Relaxed structures: Imma NiFe2O4(011) [spinel (111)] on P63/mmc WSe2(0001)

2 cells of NiFe2O4(011) on 6 of WSe2(0001), with [1-11] along [1-100]; the film is strained by −2.1% and −2.5% in the plane and +1.5% along its normal. The learned potential PET-MAD placed the film on the substrate, for up to three pairs of terminations. DFT then relaxed up to 6 Å on each side of the interface, with the rest of the substrate held and the rest of the film rigid, and the same atoms of each slab alone.

The interface (40 Fe, 20 Ni, 80 O, 48 Se and 24 W atoms), relaxed in r2SCAN+rVV10:
212
Lattice="0 5.7146 0 -9.8979 0 0 0 0 64" pbc="T T F"
Se -8.242 0.946 7.191
Se -4.942 0.946 7.191
Se -1.643 0.946 7.191
Se -9.892 3.803 7.191
Se -6.592 3.803 7.191
Se -3.293 3.803 7.191
W -9.894 1.898 8.855
W -6.595 1.898 8.855
W -3.296 1.898 8.855
W -8.245 4.755 8.855
W -4.945 4.755 8.855
W -1.646 4.755 8.855
Se -8.245 0.945 10.515
Se -4.945 0.945 10.515
Se -1.646 0.945 10.515
Se -9.894 3.803 10.515
Se -6.595 3.803 10.515
Se -3.296 3.803 10.515
Se -6.599 1.905 13.831
Se -3.299 1.905 13.831
Se 0 1.905 13.831
Se -8.248 4.762 13.831
Se -4.949 4.762 13.831
Se -1.65 4.762 13.831
W -8.248 0.952 15.498
W -4.949 0.952 15.498
W -1.65 0.952 15.498
W -6.599 3.81 15.498
W -3.299 3.81 15.498
W 0 3.81 15.498
Se -6.599 1.905 17.164
Se -3.299 1.905 17.164
Se 0 1.905 17.164
Se -8.248 4.762 17.164
Se -4.949 4.762 17.164
Se -1.65 4.762 17.164
Se -8.248 0.952 20.373
Se -4.949 0.952 20.373
Se -1.65 0.952 20.373
Se -6.599 3.81 20.373
Se -3.299 3.81 20.373
Se 0 3.81 20.373
W -6.599 1.905 22.039
W -3.299 1.905 22.039
W 0 1.905 22.039
W -8.248 4.762 22.039
W -4.949 4.762 22.039
W -1.65 4.762 22.039
Se -8.248 0.952 23.706
Se -4.949 0.952 23.706
Se -1.65 0.952 23.706
Se -6.599 3.81 23.706
Se -3.299 3.81 23.706
Se 0 3.81 23.706
Se -9.894 0.016 26.988
Se -6.594 0.018 26.985
Se -3.299 0.02 26.992
Se -8.248 2.877 26.992
Se -4.945 2.874 26.988
Se -1.645 2.876 26.985
W -6.595 1.922 28.65
W -1.646 4.779 28.65
W -3.293 1.93 28.653
W -0.002 1.919 28.653
W -8.242 4.787 28.653
W -4.951 4.776 28.653
Se -9.896 0.011 30.319
Se -6.589 0.024 30.315
Se -3.303 0.024 30.309
Se -8.252 2.882 30.309
Se -4.947 2.868 30.319
Se -1.64 2.882 30.315
O -8.187 0.967 32.916
O -1.631 1.183 32.918
O -3.238 3.824 32.916
O -6.58 4.041 32.918
Fe -7.512 2.549 33.5
Fe -2.563 5.406 33.5
Ni -9.838 0.412 33.805
Ni -4.889 3.27 33.805
Fe -1.924 2.716 34.136
Fe -6.873 5.573 34.137
O -6.012 1.633 34.634
O -1.064 4.49 34.634
O -3.401 0.002 35.169
O -3.495 2.806 35.193
O -8.351 2.859 35.169
O -8.444 5.663 35.193
O -0.873 1.492 35.262
O -5.822 4.349 35.263
Fe -1.74 0.054 36.306
Fe -9.142 1.428 36.328
Ni -4.289 1.406 36.26
Fe -6.689 2.911 36.306
Ni -9.238 4.264 36.26
Fe -4.192 4.285 36.328
O -7.516 1.484 37.45
O -5.08 2.846 37.445
O -2.567 4.342 37.45
O -0.132 5.703 37.445
O -2.63 1.351 37.487
O -0.017 2.845 37.488
O -7.579 4.208 37.487
O -4.965 5.702 37.488
Fe -1.741 2.833 38.149
Fe -6.69 5.69 38.149
Ni -8.338 2.841 38.743
Ni -3.389 5.699 38.743
Fe -5.107 2.854 39.332
Fe -0.159 5.712 39.332
O -4.161 1.376 39.994
O -9.206 1.496 39.99
O -6.803 2.84 40.008
O -1.694 2.819 40.026
O -9.11 4.233 39.994
O -4.257 4.353 39.99
O -6.643 5.677 40.026
O -1.854 5.697 40.008
Ni -7.506 1.401 41.168
Fe -2.558 1.401 41.168
Fe -0.083 2.829 41.168
Fe -7.507 4.258 41.168
Ni -2.557 4.258 41.168
Fe -5.032 5.686 41.168
O -5.807 1.304 42.345
O -0.954 1.424 42.341
O -8.37 2.838 42.309
O -3.26 2.818 42.328
O -0.858 4.162 42.345
O -5.903 4.282 42.341
O -8.209 5.676 42.328
O -3.421 5.695 42.309
Fe -4.955 2.803 43.002
Fe -0.006 5.661 43.002
Ni -1.725 2.816 43.593
Ni -6.674 5.674 43.593
Fe -8.392 2.829 44.182
Fe -3.443 5.686 44.182
O -7.446 1.351 44.844
O -2.593 1.471 44.84
O -2.497 4.208 44.844
O -7.542 4.328 44.84
O -4.978 2.794 44.875
O -0.19 2.815 44.858
O -5.139 5.672 44.858
O -0.029 5.651 44.875
Fe -5.842 1.376 46.017
Ni -0.893 1.375 46.018
Fe -3.368 2.804 46.017
Ni -5.842 4.233 46.018
Fe -0.893 4.233 46.017
Fe -8.317 5.661 46.017
O -9.092 1.279 47.195
O -4.239 1.399 47.191
O -6.545 2.793 47.177
O -1.757 2.813 47.159
O -4.143 4.136 47.195
O -9.188 4.256 47.191
O -6.706 5.67 47.159
O -1.596 5.651 47.177
Fe -8.24 2.778 47.852
Fe -3.291 5.635 47.852
Ni -5.01 2.791 48.443
Ni -0.061 5.648 48.443
Fe -1.779 2.804 49.032
Fe -6.728 5.661 49.032
O -0.832 1.325 49.694
O -5.878 1.446 49.69
O -8.263 2.769 49.725
O -3.475 2.789 49.708
O -5.781 4.183 49.694
O -0.928 4.303 49.69
O -8.424 5.647 49.708
O -3.314 5.626 49.725
Fe -9.127 1.351 50.867
Ni -4.178 1.35 50.868
Fe -6.652 2.778 50.867
Ni -9.127 4.207 50.868
Fe -4.178 4.208 50.867
Fe -1.703 5.636 50.867
O -2.537 1.23 52.019
O -7.522 1.414 51.996
O -9.841 2.731 52.016
O -5.024 2.806 52.006
O -7.486 4.087 52.019
O -2.573 4.271 51.996
O -4.891 5.588 52.016
O -0.074 5.664 52.006
Fe -1.682 2.746 52.589
Fe -6.631 5.603 52.588
Ni -8.3 2.772 53.338
Ni -3.351 5.629 53.339
Fe -5.04 2.835 53.883
Fe -0.091 5.693 53.883
O -1.715 2.806 54.405
O -6.664 5.663 54.405
O -4.186 1.361 54.616
O -9.135 4.219 54.615
O -9.142 1.405 54.651
O -6.699 2.818 54.657
O -4.196 4.263 54.651
O -1.749 5.676 54.657
Fe -2.528 1.367 55.724
Fe -0.086 2.779 55.713
Fe -7.477 4.224 55.724
Fe -5.035 5.636 55.714
Ni -7.478 1.337 55.803
Ni -2.53 4.196 55.803
O -3.441 0.05 56.707
O -8.39 2.906 56.706
O -1.629 2.63 56.782
O -6.578 5.487 56.783

The strained slab of Imma NiFe2O4(011) [spinel (111)] alone (40 Fe, 20 Ni and 80 O atoms), relaxed in r2SCAN+rVV10:
140
Lattice="0 5.7146 0 -9.8979 0 0 0 0 38.4" pbc="T T F"
O -8.21 1.04 7.282
O -1.655 1.227 7.284
O -3.261 3.897 7.281
O -6.604 4.085 7.285
Fe -7.508 2.593 7.893
Fe -2.559 5.45 7.893
Ni -9.854 0.492 8.178
Ni -4.905 3.349 8.177
Fe -1.961 2.761 8.488
Fe -6.91 5.619 8.488
O -6.031 1.679 9.017
O -1.083 4.536 9.017
O -3.429 0.06 9.548
O -8.379 2.918 9.548
O -8.47 0.013 9.565
O -0.908 1.55 9.636
O -3.521 2.87 9.565
O -5.856 4.407 9.636
Ni -4.338 1.473 10.62
Ni -9.287 4.331 10.62
Fe -1.781 0.128 10.689
Fe -9.176 1.492 10.7
Fe -6.73 2.985 10.689
Fe -4.227 4.349 10.7
O -0.173 0.06 11.824
O -7.569 1.571 11.842
O -5.122 2.917 11.824
O -2.62 4.428 11.842
O -5.019 0.06 11.854
O -2.675 1.431 11.861
O -0.07 2.918 11.854
O -7.625 4.288 11.861
Fe -6.741 0.058 12.521
Fe -1.792 2.915 12.521
Ni -3.462 0.092 13.12
Ni -8.411 2.949 13.12
Fe -0.231 0.105 13.709
Fe -5.18 2.962 13.709
O -6.715 0.07 14.402
O -1.927 0.09 14.385
O -4.233 1.483 14.371
O -9.278 1.604 14.367
O -6.876 2.947 14.385
O -1.766 2.927 14.402
O -9.182 4.341 14.371
O -4.33 4.461 14.367
Fe -5.104 0.079 15.544
Ni -7.579 1.508 15.545
Fe -2.63 1.508 15.544
Fe -0.155 2.937 15.544
Fe -7.579 4.366 15.544
Ni -2.63 4.365 15.545
O -8.281 0.069 16.704
O -3.494 0.088 16.686
O -5.88 1.412 16.722
O -1.027 1.532 16.718
O -8.443 2.946 16.686
O -3.332 2.926 16.704
O -0.931 4.269 16.722
O -5.976 4.389 16.718
Fe -0.079 0.054 17.379
Fe -5.028 2.911 17.379
Ni -6.747 0.067 17.97
Ni -1.798 2.924 17.97
Fe -3.516 0.08 18.559
Fe -8.465 2.937 18.559
O -5.212 0.065 19.235
O -7.518 1.458 19.221
O -2.665 1.579 19.217
O -0.263 2.922 19.235
O -2.569 4.316 19.221
O -7.614 4.436 19.217
O -0.102 0.045 19.252
O -5.051 2.902 19.252
Fe -8.389 0.054 20.394
Fe -5.915 1.483 20.394
Ni -0.966 1.483 20.395
Fe -3.44 2.911 20.394
Ni -5.915 4.34 20.395
Fe -0.966 4.341 20.394
O -6.779 0.063 21.536
O -1.83 2.92 21.536
O -1.668 0.044 21.554
O -9.165 1.387 21.572
O -4.311 1.507 21.568
O -6.617 2.901 21.554
O -4.216 4.244 21.572
O -9.26 4.364 21.568
Fe -3.364 0.029 22.229
Fe -8.313 2.886 22.229
Ni -0.134 0.042 22.82
Ni -5.082 2.899 22.82
Fe -6.801 0.054 23.409
Fe -1.852 2.912 23.409
O -8.496 0.04 24.084
O -3.387 0.019 24.102
O -0.905 1.433 24.07
O -5.95 1.553 24.067
O -8.336 2.877 24.102
O -3.547 2.897 24.084
O -5.854 4.29 24.07
O -1.001 4.411 24.067
Fe -1.776 0.029 25.244
Fe -9.2 1.458 25.244
Ni -4.25 1.458 25.245
Fe -6.725 2.886 25.244
Ni -9.2 4.315 25.245
Fe -4.251 4.316 25.244
O -0.147 0.057 26.383
O -2.609 1.338 26.396
O -7.595 1.521 26.372
O -0.015 2.838 26.393
O -5.096 2.914 26.383
O -7.559 4.195 26.396
O -2.646 4.379 26.373
O -4.964 5.696 26.393
Fe -1.755 2.853 26.965
Fe -6.703 5.71 26.965
Ni -3.424 0.022 27.716
Ni -8.373 2.879 27.715
Fe -0.163 0.086 28.259
Fe -5.113 2.942 28.259
O -6.736 0.056 28.781
O -1.788 2.914 28.782
O -1.821 0.069 29.033
O -9.214 1.513 29.028
O -4.258 1.469 28.993
O -6.772 2.926 29.034
O -9.207 4.327 28.992
O -4.268 4.371 29.027
Fe -5.107 0.029 30.091
Fe -2.6 1.474 30.101
Fe -0.158 2.886 30.09
Fe -7.549 4.332 30.101
Ni -7.551 1.445 30.18
Ni -2.603 4.303 30.18
O -3.514 0.158 31.084
O -8.463 3.013 31.083
O -1.702 2.738 31.159
O -6.651 5.595 31.16

The interface (40 Fe, 20 Ni, 80 O, 48 Se and 24 W atoms), relaxed in r2SCAN+rVV10:
212
Lattice="0 5.7146 0 -9.8979 0 0 0 0 64" pbc="T T F"
Se -8.242 0.946 7.114
Se -4.942 0.946 7.114
Se -1.643 0.946 7.114
Se -9.892 3.803 7.114
Se -6.592 3.803 7.114
Se -3.293 3.803 7.114
W -9.894 1.898 8.778
W -6.595 1.898 8.778
W -3.296 1.898 8.778
W -8.245 4.755 8.778
W -4.945 4.755 8.778
W -1.646 4.755 8.778
Se -8.245 0.945 10.438
Se -4.945 0.945 10.438
Se -1.646 0.945 10.438
Se -9.894 3.803 10.438
Se -6.595 3.803 10.438
Se -3.296 3.803 10.438
Se -6.599 1.905 13.754
Se -3.299 1.905 13.754
Se 0 1.905 13.754
Se -8.248 4.762 13.754
Se -4.949 4.762 13.754
Se -1.65 4.762 13.754
W -8.248 0.952 15.421
W -4.949 0.952 15.421
W -1.65 0.952 15.421
W -6.599 3.81 15.421
W -3.299 3.81 15.421
W 0 3.81 15.421
Se -6.599 1.905 17.087
Se -3.299 1.905 17.087
Se 0 1.905 17.087
Se -8.248 4.762 17.087
Se -4.949 4.762 17.087
Se -1.65 4.762 17.087
Se -8.248 0.952 20.296
Se -4.949 0.952 20.296
Se -1.65 0.952 20.296
Se -6.599 3.81 20.296
Se -3.299 3.81 20.296
Se 0 3.81 20.296
W -6.599 1.905 21.962
W -3.299 1.905 21.962
W 0 1.905 21.962
W -8.248 4.762 21.962
W -4.949 4.762 21.962
W -1.65 4.762 21.962
Se -8.248 0.952 23.628
Se -4.949 0.952 23.628
Se -1.65 0.952 23.628
Se -6.599 3.81 23.628
Se -3.299 3.81 23.628
Se 0 3.81 23.628
Se -8.239 2.814 26.883
Se -4.938 2.817 26.883
Se -1.642 2.818 26.883
Se -9.887 5.674 26.883
Se -6.591 5.676 26.883
Se -3.29 5.672 26.883
W -9.892 1.865 28.544
W -6.587 1.865 28.545
W -3.288 1.86 28.544
W -8.237 4.718 28.544
W -4.943 4.723 28.544
W -1.638 4.722 28.545
Se -8.24 2.809 30.206
Se -4.933 2.819 30.207
Se -1.644 2.818 30.213
Se -9.882 5.676 30.207
Se -6.593 5.676 30.213
Se -3.291 5.667 30.206
O -1.627 0.772 32.833
O -6.576 3.629 32.832
O -4.863 0.882 32.924
O -9.812 3.74 32.924
Fe -3.228 0.854 33.914
Fe -5.701 2.286 33.914
Fe -8.178 3.712 33.914
Fe -0.752 5.143 33.914
Ni -0.794 2.217 33.963
Ni -5.743 5.074 33.963
O -4.037 2.309 35.007
O -8.986 5.167 35.008
O -6.459 0.886 35.055
O -9.01 2.354 35.054
O -1.51 3.743 35.055
O -4.061 5.212 35.054
O -1.588 0.842 35.228
O -6.537 3.699 35.228
Fe -8.149 0.9 35.82
Fe -3.2 3.757 35.82
Ni -4.852 0.894 36.344
Ni -9.801 3.752 36.344
Fe -1.568 0.869 37.051
Fe -6.517 3.727 37.051
O -8.147 0.895 37.679
O -3.316 0.866 37.653
O -5.644 2.213 37.651
O -0.686 2.385 37.654
O -8.265 3.723 37.652
O -3.198 3.752 37.679
O -0.695 5.071 37.651
O -5.635 5.242 37.654
Fe -6.505 0.882 38.847
Fe -8.98 2.31 38.847
Ni -4.031 2.311 38.848
Fe -1.556 3.74 38.847
Ni -8.98 5.168 38.848
Fe -4.031 5.167 38.847
O -9.682 0.892 40.007
O -4.895 0.873 39.989
O -7.376 2.287 40.021
O -2.332 2.407 40.025
O -9.844 3.73 39.989
O -4.733 3.75 40.007
O -2.427 5.144 40.021
O -7.281 5.264 40.025
Fe -1.48 0.908 40.682
Fe -6.429 3.765 40.682
Ni -8.148 0.895 41.273
Ni -3.199 3.752 41.273
Fe -4.917 0.882 41.862
Fe -9.866 3.739 41.862
O -6.612 0.896 42.538
O -9.015 2.24 42.52
O -3.97 2.361 42.524
O -1.663 3.754 42.538
O -4.066 5.098 42.52
O -8.919 5.218 42.524
O -1.503 0.917 42.555
O -6.452 3.774 42.555
Fe -9.79 0.907 43.697
Ni -7.315 2.336 43.698
Fe -2.367 2.335 43.697
Fe -4.841 3.765 43.697
Fe -7.316 5.193 43.697
Ni -2.366 5.193 43.698
O -8.179 0.898 44.839
O -3.23 3.755 44.839
O -3.069 0.918 44.857
O -0.763 2.312 44.871
O -5.617 2.432 44.874
O -8.018 3.775 44.857
O -5.712 5.169 44.871
O -0.667 5.289 44.874
Fe -4.764 0.933 45.532
Fe -9.713 3.79 45.532
Ni -1.534 0.92 46.123
Ni -6.483 3.777 46.123
Fe -8.201 0.907 46.712
Fe -3.252 3.764 46.712
O -4.788 0.942 47.405
O 0.001 0.921 47.388
O -2.402 2.265 47.37
O -7.255 2.386 47.373
O -9.737 3.799 47.405
O -4.948 3.779 47.388
O -7.351 5.123 47.37
O -2.306 5.243 47.373
Fe -3.177 0.932 48.547
Fe -5.652 2.361 48.547
Ni -0.702 2.361 48.548
Fe -8.126 3.79 48.547
Ni -5.651 5.218 48.548
Fe -0.703 5.218 48.547
O -6.354 0.943 49.707
O -1.566 0.923 49.688
O -4.048 2.337 49.721
O -8.901 2.457 49.724
O -6.515 3.781 49.688
O -1.405 3.8 49.707
O -8.997 5.194 49.721
O -3.952 5.314 49.724
Fe -8.049 0.958 50.381
Fe -3.1 3.815 50.381
Ni -4.819 0.945 50.972
Ni -9.768 3.802 50.972
Fe -1.629 0.919 51.564
Fe -6.569 3.783 51.559
O -5.598 2.36 52.145
O -0.779 2.43 52.219
O -0.631 5.216 52.158
O -5.728 5.296 52.223
O -3.312 0.842 52.284
O -8.104 0.885 52.28
O -8.242 3.699 52.276
O -3.158 3.735 52.283
Fe -6.484 1.208 53.252
Fe -1.534 4.048 53.251
Fe -9.13 2.224 53.378
Fe -4.197 5.065 53.38
Ni -8.744 5.071 53.631
Ni -3.77 2.194 53.678
O -5.038 0.798 54.424
O -0.075 3.664 54.416
O -9.735 0.774 54.495
O -7.507 2.28 54.455
O -4.799 3.625 54.529
O -2.555 5.138 54.454
O -2.4 2.262 55.369
O -7.362 5.111 55.444
Fe -1.376 0.647 55.581
Fe -6.352 3.508 55.604
Ni -8.357 1.179 56.024
Ni -3.388 4.051 56.02
Fe -5.747 0.409 56.193
Fe -0.768 3.292 56.172
O -6.562 1.963 56.738
O -1.56 4.849 56.737
O -0.13 1.791 56.887
O -5.122 4.618 56.918

The strained slab of Imma NiFe2O4(011) [spinel (111)] alone (40 Fe, 20 Ni and 80 O atoms), relaxed in r2SCAN+rVV10:
140
Lattice="0 5.7146 0 -9.8979 0 0 0 0 38.4" pbc="T T F"
O -1.627 0.758 7.131
O -6.576 3.615 7.129
O -4.866 0.863 7.223
O -9.815 3.72 7.223
Fe -3.229 0.842 8.19
Fe -5.703 2.27 8.19
Fe -8.178 3.699 8.189
Fe -0.754 5.127 8.19
Ni -0.793 2.202 8.255
Ni -5.742 5.059 8.255
O -6.461 0.873 9.345
O -9.008 2.344 9.345
O -4.04 2.294 9.294
O -1.512 3.73 9.345
O -8.988 5.151 9.294
O -4.059 5.201 9.346
O -1.587 0.83 9.52
O -6.536 3.687 9.521
Fe -8.152 0.885 10.098
Fe -3.204 3.743 10.098
Ni -4.856 0.881 10.623
Ni -9.805 3.738 10.623
Fe -1.577 0.849 11.334
Fe -6.526 3.707 11.334
O -3.325 0.842 11.939
O -5.656 2.191 11.937
O -0.696 2.366 11.939
O -8.273 3.699 11.939
O -0.708 5.049 11.937
O -5.645 5.223 11.94
O -8.159 0.873 11.964
O -3.21 3.73 11.964
Fe -6.52 0.854 13.123
Fe -8.995 2.282 13.123
Ni -4.046 2.282 13.124
Fe -1.571 3.711 13.123
Ni -8.995 5.139 13.124
Fe -4.046 5.139 13.123
O -4.91 0.845 14.264
O -9.697 0.864 14.283
O -7.391 2.258 14.296
O -2.347 2.378 14.3
O -9.859 3.702 14.264
O -4.748 3.721 14.283
O -2.442 5.115 14.296
O -7.296 5.236 14.3
Fe -1.495 0.879 14.957
Fe -6.444 3.736 14.957
Ni -8.162 0.866 15.548
Ni -3.213 3.724 15.548
Fe -4.932 0.853 16.137
Fe -9.881 3.711 16.137
O -6.627 0.868 16.813
O -1.518 0.888 16.831
O -9.03 2.212 16.796
O -3.985 2.332 16.799
O -6.467 3.746 16.831
O -1.678 3.725 16.813
O -4.081 5.069 16.796
O -8.934 5.189 16.799
Fe -9.805 0.879 17.973
Ni -7.33 2.307 17.973
Fe -2.382 2.307 17.973
Fe -4.856 3.736 17.973
Fe -7.331 5.164 17.973
Ni -2.381 5.165 17.973
O -8.194 0.87 19.114
O -3.084 0.889 19.133
O -0.778 2.283 19.146
O -5.631 2.404 19.15
O -8.033 3.747 19.133
O -3.245 3.727 19.114
O -5.727 5.141 19.146
O -0.682 5.261 19.15
Fe -4.779 0.904 19.807
Fe -9.728 3.762 19.807
Ni -1.549 0.891 20.398
Ni -6.498 3.749 20.398
Fe -8.216 0.878 20.987
Fe -3.268 3.736 20.987
O -2.417 2.237 21.645
O -7.27 2.357 21.649
O -7.366 5.094 21.645
O -2.321 5.215 21.649
O -4.803 0.913 21.68
O -0.014 0.893 21.663
O -9.752 3.771 21.68
O -4.963 3.75 21.663
Fe -3.192 0.904 22.823
Fe -5.667 2.332 22.823
Ni -0.717 2.332 22.823
Fe -8.141 3.761 22.823
Ni -5.666 5.19 22.823
Fe -0.718 5.189 22.823
O -6.369 0.914 23.982
O -1.581 0.895 23.964
O -4.063 2.308 23.996
O -8.916 2.429 24
O -6.53 3.752 23.964
O -1.42 3.772 23.982
O -9.012 5.166 23.996
O -3.967 5.286 24
Fe -8.064 0.929 24.657
Fe -3.115 3.787 24.657
Ni -4.834 0.916 25.248
Ni -9.783 3.774 25.248
Fe -1.644 0.891 25.84
Fe -6.584 3.755 25.835
O -5.613 2.331 26.42
O -0.646 5.187 26.433
O -0.794 2.402 26.495
O -5.743 5.267 26.499
O -3.328 0.814 26.559
O -8.119 0.856 26.556
O -8.257 3.671 26.551
O -3.173 3.706 26.559
Fe -6.499 1.179 27.527
Fe -1.549 4.019 27.527
Fe -9.145 2.195 27.654
Fe -4.212 5.036 27.655
Ni -8.759 5.042 27.906
Ni -3.785 2.166 27.954
O -5.053 0.77 28.699
O -7.522 2.251 28.731
O -0.09 3.635 28.692
O -2.57 5.109 28.73
O -9.75 0.746 28.771
O -4.814 3.597 28.805
O -2.415 2.233 29.645
O -7.377 5.082 29.719
Fe -1.391 0.619 29.857
Fe -6.367 3.479 29.88
Ni -8.373 1.151 30.3
Ni -3.404 4.023 30.296
Fe -0.783 3.264 30.448
Fe -5.762 0.38 30.468
O -6.577 1.934 31.013
O -1.575 4.82 31.012
O -0.145 1.762 31.162
O -5.138 4.59 31.193

The interface (40 Fe, 20 Ni, 80 O, 48 Se and 24 W atoms), relaxed in r2SCAN+rVV10:
212
Lattice="0 5.7146 0 -9.8979 0 0 0 0 64" pbc="T T F"
Se -8.242 0.946 7.112
Se -4.942 0.946 7.112
Se -1.643 0.946 7.112
Se -9.892 3.803 7.112
Se -6.592 3.803 7.112
Se -3.293 3.803 7.112
W -9.894 1.898 8.776
W -6.595 1.898 8.776
W -3.296 1.898 8.776
W -8.245 4.755 8.776
W -4.945 4.755 8.776
W -1.646 4.755 8.776
Se -8.245 0.945 10.437
Se -4.945 0.945 10.437
Se -1.646 0.945 10.437
Se -9.894 3.803 10.437
Se -6.595 3.803 10.437
Se -3.296 3.803 10.437
Se -6.599 1.905 13.752
Se -3.299 1.905 13.752
Se 0 1.905 13.752
Se -8.248 4.762 13.752
Se -4.949 4.762 13.752
Se -1.65 4.762 13.752
W -8.248 0.952 15.419
W -4.949 0.952 15.419
W -1.65 0.952 15.419
W -6.599 3.81 15.419
W -3.299 3.81 15.419
W 0 3.81 15.419
Se -6.599 1.905 17.085
Se -3.299 1.905 17.085
Se 0 1.905 17.085
Se -8.248 4.762 17.085
Se -4.949 4.762 17.085
Se -1.65 4.762 17.085
Se -8.248 0.952 20.294
Se -4.949 0.952 20.294
Se -1.65 0.952 20.294
Se -6.599 3.81 20.294
Se -3.299 3.81 20.294
Se 0 3.81 20.294
W -6.599 1.905 21.96
W -3.299 1.905 21.96
W 0 1.905 21.96
W -8.248 4.762 21.96
W -4.949 4.762 21.96
W -1.65 4.762 21.96
Se -8.248 0.952 23.627
Se -4.949 0.952 23.627
Se -1.65 0.952 23.627
Se -6.599 3.81 23.627
Se -3.299 3.81 23.627
Se 0 3.81 23.627
Se -6.678 1.961 26.956
Se -3.375 1.96 26.964
Se -0.081 1.964 26.964
Se -8.324 4.823 26.958
Se -5.026 4.816 26.962
Se -1.732 4.823 26.961
W -8.325 1.014 28.627
W -5.034 1.009 28.625
W -1.727 1.009 28.637
W -6.68 3.863 28.625
W -3.377 3.865 28.632
W -0.077 3.876 28.622
Se -6.682 1.96 30.296
Se -3.386 1.951 30.285
Se -0.069 1.983 30.292
Se -8.325 4.822 30.294
Se -5.037 4.819 30.294
Se -1.723 4.815 30.295
O -0.184 0.415 32.968
O -1.917 2.355 32.988
O -4.952 2.501 33.039
O -3.313 5.308 33.012
Ni -0.018 2.308 33.401
Fe -3.345 3.48 33.362
O -8.245 3.288 33.83
Ni -4.765 0.667 33.897
Fe -1.93 0.638 33.993
Fe -9.158 4.96 33.97
Fe -6.328 3.209 34.158
O -5.73 4.813 34.962
O -0.753 1.845 35.225
O -0.676 4.603 35.218
O -8.299 0.252 35.327
O -3.37 0.6 35.304
O -5.879 1.815 35.327
O -3.321 3.346 35.281
Fe -1.647 3.234 36.245
Fe -6.594 0.311 36.303
Ni -9.129 1.767 36.398
Fe -4.19 1.925 36.437
Ni -4.131 4.784 36.373
Fe -9.237 4.79 36.664
O -7.501 1.718 37.527
O -0.02 3.245 37.544
O -7.487 4.697 37.548
O -5.018 0.446 37.553
O -2.543 1.94 37.571
O -4.909 3.327 37.587
O -2.502 4.609 37.555
O -0.009 0.473 37.705
Fe -6.627 3.198 38.245
Fe -1.78 0.419 38.268
Ni -8.259 0.412 38.848
Ni -3.31 3.269 38.848
Fe -5.028 0.425 39.437
Fe -0.079 3.282 39.437
O -6.724 0.411 40.113
O -1.614 0.39 40.13
O -9.03 1.804 40.099
O -4.177 1.924 40.095
O -6.563 3.248 40.13
O -1.775 3.268 40.113
O -4.081 4.661 40.099
O -9.126 4.781 40.095
Fe -0.003 0.4 41.272
Fe -7.427 1.829 41.273
Ni -2.478 1.828 41.273
Fe -4.952 3.257 41.272
Ni -7.427 4.686 41.273
Fe -2.478 4.686 41.273
O -8.291 0.409 42.414
O -3.18 0.389 42.432
O -0.779 1.732 42.45
O -5.823 1.852 42.446
O -8.129 3.247 42.432
O -3.342 3.266 42.414
O -5.728 4.59 42.45
O -0.874 4.71 42.446
Fe -4.876 0.374 43.107
Fe -9.825 3.231 43.107
Ni -1.646 0.387 43.698
Ni -6.595 3.244 43.698
Fe -8.313 0.4 44.287
Fe -3.364 3.257 44.287
O -2.417 1.778 44.949
O -7.462 1.899 44.945
O -7.366 4.636 44.949
O -2.513 4.756 44.945
O -4.899 0.365 44.98
O -0.11 0.385 44.963
O -9.848 3.222 44.98
O -5.059 3.243 44.963
Fe -3.288 0.374 46.122
Ni -5.763 1.803 46.123
Fe -0.814 1.804 46.122
Fe -8.237 3.232 46.122
Fe -5.763 4.661 46.122
Ni -0.814 4.661 46.123
O -6.465 0.364 47.282
O -1.677 0.384 47.264
O -4.064 1.707 47.3
O -9.108 1.827 47.296
O -6.626 3.241 47.264
O -1.516 3.221 47.282
O -9.012 4.564 47.3
O -4.159 4.684 47.296
Fe -8.16 0.349 47.957
Fe -3.211 3.206 47.957
Ni -4.93 0.362 48.547
Ni -9.879 3.219 48.547
Fe -1.7 0.375 49.137
Fe -6.649 3.232 49.137
O -8.184 0.34 49.83
O -3.395 0.36 49.812
O -5.702 1.753 49.798
O -0.849 1.874 49.795
O -8.344 3.217 49.812
O -3.235 3.197 49.83
O -0.753 4.611 49.798
O -5.798 4.731 49.795
Fe -6.573 0.349 50.972
Ni -9.047 1.778 50.973
Fe -4.099 1.778 50.972
Fe -1.624 3.206 50.972
Fe -9.048 4.636 50.972
Ni -4.098 4.636 50.973
O -9.761 0.302 52.121
O -4.944 0.377 52.111
O -7.406 1.659 52.125
O -2.494 1.842 52.1
O -9.893 3.234 52.111
O -4.812 3.159 52.12
O -2.457 4.516 52.124
O -7.443 4.699 52.101
Fe -1.602 0.316 52.693
Fe -6.551 3.174 52.693
Ni -8.221 0.343 53.444
Ni -3.271 3.2 53.443
Fe -4.963 0.406 53.987
Fe -0.013 3.262 53.988
O -1.635 0.377 54.51
O -6.582 3.235 54.509
O -9.055 1.79 54.722
O -4.107 4.648 54.719
O -6.621 0.39 54.764
O -4.115 1.833 54.754
O -1.671 3.246 54.763
O -9.064 4.69 54.754
Fe -0.008 0.346 55.818
Fe -7.4 1.792 55.834
Fe -4.959 3.205 55.814
Fe -2.451 4.651 55.83
Ni -2.453 1.765 55.907
Ni -7.402 4.62 55.907
O -8.314 0.472 56.813
O -3.366 3.333 56.81
O -1.552 0.2 56.887
O -6.5 3.055 56.888
